Relaxed structures from a DFT study of the reaction SiH3* + H* → SiH2* + H2(g) (elimination from an adsorbed fragment; the group's H leaves with the other site's H) at two bonded surface atoms (Si-SiH3 and Si-H) on otherwise H-covered Si(110)

They can include metastable forms and reference structures, such as a clean host or a free molecule. Learned potentials proposed many of the starting structures, and made any amorphous part.

A slab (H26Si61), relaxed in r2SCAN+rVV10 with the first 24 atoms held:
87
Lattice="11.5311 0 0 0 10.8716 0 0 0 25" pbc="T T F"
H 0 0.499 6
H 3.844 0.499 6
H 7.687 0.499 6
H 1.922 3.578 6
H 5.766 3.578 6
H 9.609 3.578 6
H 0 5.934 6
H 3.844 5.934 6
H 7.687 5.934 6
H 1.922 9.014 6
H 5.766 9.014 6
H 9.609 9.014 6
Si 0 1.359 7.217
Si 3.844 1.359 7.217
Si 7.687 1.359 7.217
Si 1.922 2.718 7.217
Si 5.766 2.718 7.217
Si 9.609 2.718 7.217
Si 0 6.795 7.217
Si 3.844 6.795 7.217
Si 7.687 6.795 7.217
Si 1.922 8.154 7.217
Si 5.766 8.154 7.217
Si 9.609 8.154 7.217
Si 0 -0.001 9.129
Si 3.845 0.001 9.13
Si 7.685 0.001 9.13
Si 1.923 4.078 9.129
Si 5.765 4.075 9.138
Si 9.607 4.078 9.129
Si 0 5.432 9.128
Si 3.845 5.434 9.128
Si 7.686 5.434 9.128
Si 1.923 9.515 9.128
Si 5.765 9.513 9.131
Si 9.608 9.515 9.128
Si -0.001 1.367 11.041
Si 3.847 1.36 11.05
Si 7.683 1.36 11.05
Si 1.924 2.719 11.047
Si 9.606 2.719 11.047
Si -0.001 6.791 11.045
Si 3.843 6.793 11.046
Si 7.687 6.793 11.046
Si 5.765 8.149 11.049
Si 9.61 8.15 11.043
Si 1.919 8.15 11.043
Si 5.765 2.725 11.07
Si -0.001 0.012 12.958
Si 1.921 4.076 12.969
Si 5.765 4.088 13.002
Si 9.609 4.076 12.969
Si -0.001 5.436 12.968
Si 3.838 5.44 12.97
Si 7.691 5.44 12.97
Si 1.914 9.519 12.952
Si 5.765 9.498 12.974
Si 9.616 9.519 12.953
Si 3.844 10.86 12.959
Si 7.686 10.86 12.959
Si -0.001 1.369 14.876
Si 3.848 1.355 14.863
Si 7.681 1.355 14.863
Si 1.928 2.704 14.876
Si 5.765 2.708 14.913
Si 9.601 2.704 14.876
Si -0.001 6.811 14.873
Si 3.82 6.816 14.873
Si 7.709 6.815 14.873
Si 5.765 8.131 14.894
Si 1.91 8.166 14.865
Si 9.619 8.166 14.865
H 3.849 0.49 16.083
H 7.681 0.49 16.083
H 11.53 0.488 16.084
H 1.936 3.577 16.09
H 9.593 3.577 16.09
H 0 5.945 16.091
H 3.754 5.942 16.081
H 7.775 5.94 16.08
H 1.91 9.039 16.078
H 5.765 9.012 16.102
H 9.619 9.039 16.079
Si 5.764 3.67 17.067
H 5.765 5.15 17.11
H 4.558 3.181 17.787
H 6.97 3.181 17.787

A slab (H24Si61), relaxed in r2SCAN+rVV10 with the first 24 atoms held:
85
Lattice="11.5311 0 0 0 10.8716 0 0 0 25" pbc="T T F"
H 0 0.499 6
H 3.844 0.499 6
H 7.687 0.499 6
H 1.922 3.578 6
H 5.766 3.578 6
H 9.609 3.578 6
H 0 5.934 6
H 3.844 5.934 6
H 7.687 5.934 6
H 1.922 9.014 6
H 5.766 9.014 6
H 9.609 9.014 6
Si 0 1.359 7.217
Si 3.844 1.359 7.217
Si 7.687 1.359 7.217
Si 1.922 2.718 7.217
Si 5.766 2.718 7.217
Si 9.609 2.718 7.217
Si 0 6.795 7.217
Si 3.844 6.795 7.217
Si 7.687 6.795 7.217
Si 1.922 8.154 7.217
Si 5.766 8.154 7.217
Si 9.609 8.154 7.217
Si 3.841 0.006 9.137
Si 1.919 4.067 9.138
Si 5.762 4.075 9.128
Si 9.614 4.081 9.129
Si 0.008 5.442 9.136
Si 3.839 5.433 9.129
Si 7.684 5.429 9.117
Si 1.926 9.515 9.128
Si 5.759 9.519 9.127
Si 9.613 9.518 9.13
Si 0.004 10.871 9.13
Si 7.687 10.869 9.13
Si 5.75 2.696 11.032
Si 9.611 2.704 11.034
Si 3.84 6.802 11.041
Si 7.683 6.831 11.003
Si 3.838 1.333 11.08
Si 7.686 1.349 11.053
Si 11.526 1.341 11.058
Si 1.923 2.705 11.06
Si 0.02 6.812 11.055
Si 1.938 8.188 11.069
Si 5.75 8.176 11.057
Si 9.62 8.156 11.051
Si 5.749 4.064 12.935
Si 9.634 4.072 12.941
Si 3.829 5.428 12.943
Si 7.682 5.384 12.851
Si 1.927 4.042 12.992
Si 0.02 5.427 12.952
Si 9.592 9.484 12.993
Si 1.961 9.572 12.986
Si 5.729 9.556 12.972
Si 7.686 10.863 12.984
Si 11.529 10.861 12.996
Si 3.857 0.132 13.114
Si 7.604 6.818 14.663
Si 3.778 6.803 14.848
Si 0.061 1.387 14.882
Si 7.706 1.404 14.86
Si 2.041 2.667 14.901
Si 5.755 2.724 14.871
Si 9.655 2.711 14.851
Si 0.008 6.769 14.877
Si 5.698 8.146 14.87
Si 9.585 8.061 14.919
Si 1.885 8.179 14.87
Si 3.895 1.241 15.24
H 7.267 5.49 15.814
H 9.649 3.613 16.045
H 11.523 0.51 16.092
H 7.689 0.555 16.092
H 1.896 3.599 16.067
H 0.048 5.906 16.096
H 3.753 5.942 16.065
H 5.823 8.945 16.124
H 9.49 8.907 16.145
H 1.897 8.998 16.118
Si 6.436 4.264 16.516
H 5.454 5.051 17.3
H 7.497 3.787 17.44
